Relaxed surfaces of CoGa3 (P42/mnm)

Miller indices refer to the conventional cell with roughly a = 6.2 Å, c = 6.4 Å. A slab's termination, or an adsorbate's site, needn't be the most stable one. Unless it was free, the lattice is the bulk crystal's, which may come from another functional.

A (111) slab (8 Co and 24 Ga atoms), relaxed in RPBE with the first 15 atoms held:
32
Lattice="8.9333 0 0 4.4667 7.9302 0 0 0 20.6804" pbc="T T F"
Ga 1.361 1.583 8.908
Ga 7.573 1.583 8.908
Ga 4.467 5.057 9.629
Ga 6.7 6.864 9.804
Ga 11.167 6.864 9.804
Ga 4.467 0.74 9.98
Ga 7.573 4.214 10.701
Ga 10.294 4.214 10.701
Co 8.933 2.115 10.953
Ga 4.467 7.687 11.422
Ga 2.233 1.641 11.65
Ga 6.7 1.641 11.65
Co 5.857 5.606 11.65
Co 12.01 5.606 11.65
Ga 4.467 3.524 11.877
Ga 5.943 6.637 7.12
Ga 11.924 6.637 7.12
Ga 4.467 2.218 7.428
Co 4.467 4.72 7.357
Ga 6.751 3.96 7.698
Ga 11.115 3.96 7.698
Ga 8.933 6.01 7.975
Co 3.14 0.157 8.065
Co 5.793 0.157 8.065
Co 8.933 3.689 8.743
Co 4.467 1.077 12.223
Ga 7.553 7.024 12.549
Ga 10.313 7.024 12.549
Ga 8.933 3.228 13.206
Ga 6.628 4.201 13.592
Ga 11.239 4.201 13.592
Ga 4.467 5.687 13.9

A (111) slab (8 Co and 24 Ga atoms), relaxed in RPBE with the first 16 atoms held:
32
Lattice="8.9333 0 0 4.4667 7.9302 0 0 0 20.6804" pbc="T T F"
Ga 5.943 6.637 5.87
Ga 11.924 6.637 5.87
Co 4.467 4.72 6.107
Ga 4.467 2.218 6.178
Ga 6.751 3.96 6.448
Ga 11.115 3.96 6.448
Ga 8.933 6.01 6.725
Co 3.14 0.157 6.815
Co 5.793 0.157 6.815
Co 8.933 3.689 7.493
Ga 1.361 1.583 7.658
Ga 7.573 1.583 7.658
Ga 4.467 5.057 8.379
Ga 6.7 6.864 8.554
Ga 11.167 6.864 8.554
Ga 4.467 0.74 8.73
Ga 7.495 4.202 9.37
Ga 10.372 4.202 9.37
Co 8.933 2.129 9.814
Ga 4.467 7.689 10.326
Co 5.825 5.622 10.39
Co 12.042 5.622 10.39
Ga 2.192 1.691 10.731
Ga 6.742 1.691 10.731
Ga 4.467 3.463 10.753
Co 4.467 1.036 11.007
Ga 7.563 6.998 11.281
Ga 10.304 6.998 11.281
Ga 8.933 3.377 11.971
Ga 6.656 4.344 12.375
Ga 11.211 4.344 12.375
Ga 4.467 5.756 12.698

A (111) slab (8 Co and 24 Ga atoms), relaxed in RPBE with the first 16 atoms held:
32
Lattice="8.9333 0 0 4.4667 7.9302 0 0 0 20.6804" pbc="T T F"
Ga 4.467 5.687 5.531
Ga 6.628 4.201 5.838
Ga 11.239 4.201 5.838
Ga 8.933 3.228 6.224
Ga 7.553 7.024 6.881
Ga 10.313 7.024 6.881
Co 4.467 1.077 7.208
Ga 4.467 3.524 7.553
Ga 2.233 1.641 7.781
Ga 6.7 1.641 7.781
Co 5.857 5.606 7.781
Co 12.01 5.606 7.781
Ga 4.467 7.687 8.009
Co 8.933 2.115 8.477
Ga 7.573 4.214 8.73
Ga 10.294 4.214 8.73
Ga 4.467 0.794 9.5
Ga 6.724 6.812 9.653
Ga 11.143 6.812 9.653
Ga 4.467 5.044 9.802
Ga 1.401 1.652 10.731
Ga 7.533 1.652 10.731
Co 8.933 3.704 10.72
Co 3.147 0.159 11.4
Co 5.787 0.159 11.4
Ga 8.933 6.023 11.497
Ga 6.751 4.049 11.772
Ga 11.116 4.049 11.772
Ga 4.467 2.238 12.052
Co 4.467 4.759 12.084
Ga 5.921 6.688 12.337
Ga 11.946 6.688 12.337

A (111) slab with H added as an adsorbate (8 Co, 24 Ga and 1 H atoms), relaxed in RPBE with the first 16 atoms held:
33
Lattice="8.9333 0 0 4.4667 7.9302 0 0 0 20.6804" pbc="T T F"
Ga 4.467 5.687 5.531
Ga 6.628 4.201 5.838
Ga 11.239 4.201 5.838
Ga 8.933 3.228 6.224
Ga 7.553 7.024 6.881
Ga 10.313 7.024 6.881
Co 4.467 1.077 7.208
Ga 4.467 3.524 7.553
Ga 2.233 1.641 7.781
Ga 6.7 1.641 7.781
Co 5.857 5.606 7.781
Co 12.01 5.606 7.781
Ga 4.467 7.687 8.009
Co 8.933 2.115 8.477
Ga 7.573 4.214 8.73
Ga 10.294 4.214 8.73
Ga 4.467 0.784 9.497
Ga 6.694 6.847 9.646
Ga 11.173 6.847 9.646
Ga 4.467 5.047 9.794
Ga 1.407 1.644 10.744
Ga 7.526 1.644 10.744
Co 8.933 3.678 10.721
Ga 8.933 5.983 11.326
Co 3.162 0.147 11.432
Co 5.772 0.147 11.432
Ga 6.756 4.068 11.784
Ga 11.111 4.068 11.784
Ga 4.467 2.314 11.978
Co 4.467 4.774 12.072
Ga 5.911 6.701 12.373
Ga 11.956 6.701 12.373
H 4.467 0.037 12.488

A (111) slab with H added as an adsorbate (8 Co, 24 Ga and 1 H atoms), relaxed in RPBE with the first 16 atoms held:
33
Lattice="8.9333 0 0 4.4667 7.9302 0 0 0 20.6804" pbc="T T F"
Ga 4.467 5.687 5.531
Ga 6.628 4.201 5.838
Ga 11.239 4.201 5.838
Ga 8.933 3.228 6.224
Ga 7.553 7.024 6.881
Ga 10.313 7.024 6.881
Co 4.467 1.077 7.208
Ga 4.467 3.524 7.553
Ga 2.233 1.641 7.781
Ga 6.7 1.641 7.781
Co 5.857 5.606 7.781
Co 12.01 5.606 7.781
Ga 4.467 7.687 8.009
Co 8.933 2.115 8.477
Ga 7.573 4.214 8.73
Ga 10.294 4.214 8.73
Ga 4.467 0.749 9.526
Ga 11.145 6.848 9.63
Ga 6.698 6.817 9.654
Ga 4.454 5.027 9.81
Ga 1.383 1.649 10.7
Ga 7.526 1.681 10.675
Co 8.925 3.717 10.713
Co 3.086 0.158 11.403
Co 5.868 0.161 11.461
Ga 8.919 6.045 11.458
Ga 11.104 4.002 11.793
Ga 6.745 4.056 11.766
Ga 4.469 2.2 12.059
Co 4.455 4.738 12.102
Ga 11.936 6.62 12.34
Ga 5.907 6.682 12.386
H 6.348 0.22 12.949

A (111) slab with H added as an adsorbate (8 Co, 24 Ga and 1 H atoms), relaxed in RPBE with the first 16 atoms held:
33
Lattice="8.9333 0 0 4.4667 7.9302 0 0 0 20.6804" pbc="T T F"
Ga 5.943 6.637 5.87
Ga 11.924 6.637 5.87
Co 4.467 4.72 6.107
Ga 4.467 2.218 6.178
Ga 6.751 3.96 6.448
Ga 11.115 3.96 6.448
Ga 8.933 6.01 6.725
Co 3.14 0.157 6.815
Co 5.793 0.157 6.815
Co 8.933 3.689 7.493
Ga 1.361 1.583 7.658
Ga 7.573 1.583 7.658
Ga 4.467 5.057 8.379
Ga 6.7 6.864 8.554
Ga 11.167 6.864 8.554
Ga 4.467 0.74 8.73
Ga 7.503 4.198 9.384
Ga 10.364 4.198 9.384
Co 8.933 2.124 9.786
Ga 4.467 7.7 10.229
Co 5.837 5.617 10.399
Co 12.03 5.617 10.399
Ga 4.467 3.441 10.7
Ga 2.174 1.684 10.756
Ga 6.759 1.684 10.756
Co 4.467 1.032 11.004
Ga 7.56 7.002 11.298
Ga 10.307 7.002 11.298
Ga 8.933 3.405 11.947
Ga 6.595 4.259 12.368
Ga 11.272 4.259 12.368
Ga 4.467 5.981 12.437
H 4.467 6.742 13.808
